Relaxed structures: I41/amd NbBO4(110) on P2/c ScNbO4(010)

2 cells of NbBO4(110) on 2 of ScNbO4(010), with [1-1-1] along [001]; the film is strained by +4.4% and −2.6% in the plane and −0.7% along its normal. The learned potential PET-MAD placed the film on the substrate, for up to three pairs of terminations. DFT then relaxed up to 6 Å on each side of the interface, with the rest of the substrate held and the rest of the film rigid, and the same atoms of each slab alone.

The interface (16 B, 32 Nb, 128 O and 16 Sc atoms), relaxed in r2SCAN+rVV10:
192
Lattice="0.1017 5.0879 0 -9.6353 0 0 0 0 53.76" pbc="T T F"
O -6.021 2.811 7.339
O -1.204 2.811 7.339
O -8.291 4.837 7.338
O -3.474 4.837 7.338
Sc -4.798 1.281 7.991
Sc 0.02 1.281 7.991
Nb -7.158 3.823 8.399
Nb -2.34 3.823 8.399
O -6.14 0.254 8.974
O -1.322 0.254 8.974
O -8.273 2.305 8.978
O -3.456 2.305 8.978
O -6.093 2.808 10.111
O -1.276 2.808 10.111
O -8.213 4.832 10.111
O -3.395 4.832 10.111
Nb -7.199 1.275 10.618
Nb -2.382 1.275 10.618
Sc -9.557 3.816 11.306
Sc -4.74 3.816 11.306
O -5.952 0.456 11.747
O -1.135 0.456 11.747
O -8.453 2.088 11.747
O -3.635 2.088 11.747
O -5.896 3.017 13
O -1.079 3.017 13
O -8.404 4.614 13
O -3.586 4.614 13
Sc -4.792 1.272 13.394
Sc 0.025 1.272 13.394
Nb -7.15 3.816 14.15
Nb -2.333 3.816 14.15
O -6.166 0.313 14.598
O -1.348 0.313 14.598
O -8.237 2.231 14.598
O -3.419 2.231 14.598
O -6.115 2.857 15.789
O -1.297 2.857 15.789
O -8.186 4.775 15.789
O -3.368 4.775 15.789
Nb -7.201 1.272 16.236
Nb -2.383 1.272 16.236
Sc -4.741 3.816 16.992
Sc 0.076 3.816 16.992
O -5.947 0.473 17.387
O -1.13 0.473 17.387
O -8.455 2.071 17.387
O -3.637 2.071 17.387
O -5.896 3.017 18.672
O -1.079 3.017 18.672
O -8.404 4.614 18.672
O -3.586 4.614 18.672
Sc -4.792 1.272 19.067
Sc 0.025 1.272 19.067
Nb -7.15 3.816 19.823
Nb -2.333 3.816 19.823
O -6.166 0.313 20.27
O -1.348 0.313 20.27
O -8.237 2.231 20.27
O -3.419 2.231 20.27
O -6.115 2.857 21.462
O -1.297 2.857 21.462
O -8.186 4.775 21.462
O -3.368 4.775 21.462
Nb -7.201 1.272 21.909
Nb -2.383 1.272 21.909
Sc -4.741 3.816 22.665
Sc 0.076 3.816 22.665
O -5.947 0.473 23.059
O -1.13 0.473 23.059
O -8.455 2.071 23.059
O -3.637 2.071 23.059
O -8.354 4.611 24.203
O -3.537 4.698 24.16
O -5.922 2.991 24.305
O -1.023 3.041 24.332
Sc -9.537 1.244 24.732
Sc -4.777 1.26 24.773
Nb -2.217 4.045 25.371
Nb -7.232 3.742 25.451
O -3.607 2.682 25.9
O -8.307 2.231 26.039
O -6.143 0.147 26.07
O -1.34 0.562 26.082
O -3.68 0.197 26.567
O -8.375 4.853 26.739
O -6.075 2.634 26.989
O -1.485 3.22 27.017
Nb -2.837 1.667 27.48
Nb -7.251 1.211 27.6
Sc -4.834 4.177 27.704
Sc -0.292 4.706 28.022
O -6.551 4.623 28.547
O -3.489 3.062 28.674
O -1.614 1.284 28.839
O -4.231 0.747 28.937
O -8.671 1.076 28.872
O -8.688 3.666 29.419
O -6.41 1.679 29.516
O -1.378 3.964 29.672
B -5.11 1.212 30.014
Nb -2.485 2.485 30.342
Nb -7.43 5.08 30.285
B -0.127 3.71 30.377
O -5.496 0.033 30.888
O -4.484 2.245 30.882
O -0.52 2.521 31.098
O -9.329 4.813 31.215
O -2.204 1.005 31.648
O -6.969 3.586 31.635
O -7.848 1.331 31.731
O -2.981 3.846 31.703
Nb -4.997 3.727 32.35
Nb -0.197 1.168 32.499
B -7.408 2.483 32.471
B -2.559 5 32.489
O -3.94 0.137 33.199
O -6.132 2.256 33.204
O -8.654 2.709 33.267
O -1.323 4.781 33.282
O -1.345 2.227 33.846
O -3.857 2.671 33.827
O -6.112 4.79 33.815
O -8.726 0.152 33.877
Nb -5.031 1.183 34.649
B -2.597 2.454 34.601
Nb -0.163 3.727 34.649
B -7.363 4.998 34.601
O -7.028 1.044 35.404
O -3.037 1.327 35.41
O -2.16 3.587 35.404
O -7.804 3.871 35.41
O -0.654 0.057 36.033
O -9.41 2.315 36.041
O -5.421 2.601 36.033
O -4.541 4.859 36.041
B -0.214 1.183 36.843
Nb -7.413 2.456 36.795
B -4.981 3.727 36.843
Nb -2.545 5 36.795
O -8.595 0.974 37.612
O -1.466 1.388 37.616
O -3.726 3.518 37.612
O -6.232 3.932 37.616
O -3.776 0.974 38.198
O -6.283 1.386 38.194
O -8.543 3.518 38.198
O -1.414 3.93 38.194
B -5.031 1.182 38.968
Nb -2.597 2.455 39.016
B -0.162 3.726 38.968
Nb -7.364 4.999 39.016
O -5.471 0.055 39.777
O -4.594 2.316 39.77
O -0.603 2.599 39.777
O -9.361 4.859 39.77
O -2.208 1.043 40.407
O -7.855 1.329 40.4
O -6.975 3.587 40.407
O -2.987 3.873 40.4
Nb -0.212 1.184 41.162
B -7.415 2.455 41.21
Nb -4.979 3.728 41.162
B -2.546 4.999 41.21
O -3.9 0.13 41.973
O -6.16 2.233 41.971
O -8.667 2.674 41.973
O -1.292 4.777 41.971
O -8.711 0.13 42.555
O -1.347 2.234 42.559
O -3.843 2.674 42.555
O -6.114 4.778 42.559
B -2.596 2.453 43.302
B -7.363 4.997 43.302
Nb -5.032 1.185 43.383
Nb -0.163 3.729 43.383
O -7.043 1.055 44.115
O -3.022 1.314 44.119
O -2.175 3.599 44.115
O -7.789 3.858 44.119
O -9.535 2.383 44.832
O -5.296 2.536 44.821
O -4.667 4.927 44.832
O -0.427 5.08 44.821
Nb -7.414 2.455 45.446
Nb -2.545 4.999 45.446
B -0.215 1.184 45.69
B -4.982 3.728 45.69
O -1.515 1.118 46.432
O -8.548 1.248 46.431
O -6.282 3.662 46.432
O -3.68 3.792 46.431

The strained slab of I41/amd NbBO4(110) alone (16 B, 16 Nb and 64 O atoms), relaxed in r2SCAN+rVV10:
96
Lattice="0.1017 5.0879 0 -9.6353 0 0 0 0 30.24" pbc="T T F"
O -6.325 1.091 6.6
O -3.718 1.209 6.603
O -1.456 3.635 6.601
O -8.485 3.753 6.602
B -5.023 1.152 7.335
B -0.153 3.696 7.335
Nb -2.588 2.424 7.583
Nb -7.355 4.968 7.583
O -4.7 2.35 8.194
O -0.477 2.502 8.2
O -9.467 4.894 8.194
O -5.244 5.046 8.2
O -2.208 1.02 8.908
O -7.838 1.286 8.906
O -6.975 3.564 8.908
O -2.969 3.83 8.906
Nb -0.204 1.152 9.638
Nb -4.971 3.696 9.638
B -7.405 2.424 9.722
B -2.537 4.968 9.722
O -3.887 0.1 10.468
O -6.154 2.2 10.464
O -8.654 2.644 10.468
O -1.286 4.744 10.464
O -8.71 0.097 11.047
O -3.842 2.64 11.047
O -1.332 2.203 11.051
O -6.098 4.747 11.051
B -2.587 2.423 11.816
B -7.354 4.967 11.816
Nb -5.022 1.152 11.864
Nb -0.154 3.696 11.864
O -7.019 1.013 12.618
O -3.028 1.296 12.625
O -2.151 3.556 12.618
O -7.795 3.84 12.625
O -0.645 0.026 13.248
O -5.412 2.57 13.248
O -9.4 2.284 13.255
O -4.532 4.828 13.255
Nb -7.404 2.425 14.01
Nb -2.536 4.969 14.01
B -0.204 1.152 14.058
B -4.971 3.696 14.058
O -8.585 0.943 14.827
O -1.456 1.357 14.831
O -3.717 3.487 14.827
O -6.223 3.901 14.831
O -3.767 0.943 15.413
O -6.274 1.355 15.409
O -8.534 3.487 15.413
O -1.405 3.899 15.409
B -5.022 1.151 16.183
Nb -2.588 2.424 16.231
B -0.153 3.695 16.183
Nb -7.355 4.968 16.231
O -5.462 0.024 16.991
O -4.585 2.285 16.985
O -0.594 2.568 16.991
O -9.352 4.829 16.985
O -2.199 1.012 17.622
O -7.846 1.298 17.615
O -6.966 3.556 17.622
O -2.978 3.842 17.615
Nb -0.203 1.153 18.377
B -7.406 2.424 18.425
Nb -4.97 3.697 18.377
B -2.537 4.968 18.425
O -3.891 0.099 19.188
O -6.151 2.202 19.185
O -8.658 2.643 19.188
O -1.283 4.746 19.185
O -8.702 0.099 19.77
O -1.338 2.203 19.774
O -3.834 2.643 19.77
O -6.104 4.747 19.774
B -2.587 2.422 20.517
B -7.354 4.966 20.517
Nb -5.023 1.154 20.598
Nb -0.154 3.698 20.598
O -7.034 1.024 21.33
O -3.013 1.283 21.334
O -2.166 3.568 21.33
O -7.78 3.827 21.334
O -9.526 2.352 22.046
O -5.287 2.505 22.036
O -4.658 4.896 22.046
O -0.418 5.049 22.036
Nb -7.405 2.424 22.66
Nb -2.536 4.968 22.66
B -0.206 1.153 22.905
B -4.973 3.697 22.905
O -1.506 1.087 23.647
O -8.539 1.217 23.646
O -6.272 3.631 23.647
O -3.671 3.761 23.646
